Relaxed surfaces of PrZnPO (R-3m)

Miller indices refer to the conventional cell with roughly a = 4.0 Å, c = 31.4 Å. A slab's termination, or an adsorbate's site, needn't be the most stable one. Unless it was free, the lattice is the bulk crystal's, which may come from another functional.

A (10-14) slab (8 O, 8 P, 8 Pr and 8 Zn atoms), relaxed in r2SCAN:
32
Lattice="4.0047 0 0 0 11.4281 0 0 0 26.8767" pbc="T T F"
O 0 2.692 7.971
Zn 0 8.491 8.281
P 2.002 9.711 8.439
Pr 2.002 3.717 8.598
P 0 6.184 8.69
Pr 0 0.58 8.88
Zn 2.002 7.09 9.624
O 2.002 1.576 9.673
O 2.002 4.16 10.943
Zn 2.002 9.902 10.879
Pr 0 5.213 11.74
P 0 11.012 11.732
Pr 2.002 1.974 11.991
P 2.002 7.627 11.954
Zn 0 8.707 12.747
O 0 3.03 12.767
O 0 5.591 14.11
Zn 0 11.342 14.129
P 2.002 0.995 14.923
Pr 2.002 6.647 14.885
Pr 0 3.409 15.137
P 0 9.038 15.145
O 2.002 4.461 15.934
Zn 2.002 10.148 15.997
O 2.002 7.046 17.203
Zn 2.002 1.531 17.252
Pr 0 8.041 17.996
P 0 2.437 18.187
Pr 2.002 4.904 18.279
P 2.002 10.338 18.437
Zn 0 0.13 18.596
O 0 5.929 18.905

A (0001) slab (2 O, 2 P, 2 Pr and 2 Zn atoms), relaxed in r2SCAN:
8
Lattice="4.0047 0 0 -2.0024 3.4682 0 0 0 24.1703" pbc="T T F"
Zn 0 0 8.026
P 0 2.312 8.384
Pr 2.002 1.156 10.57
O 0 0 11.192
O 2.002 1.156 12.979
Pr 0 0 13.6
P 0 2.312 15.787
Zn 2.002 1.156 16.145
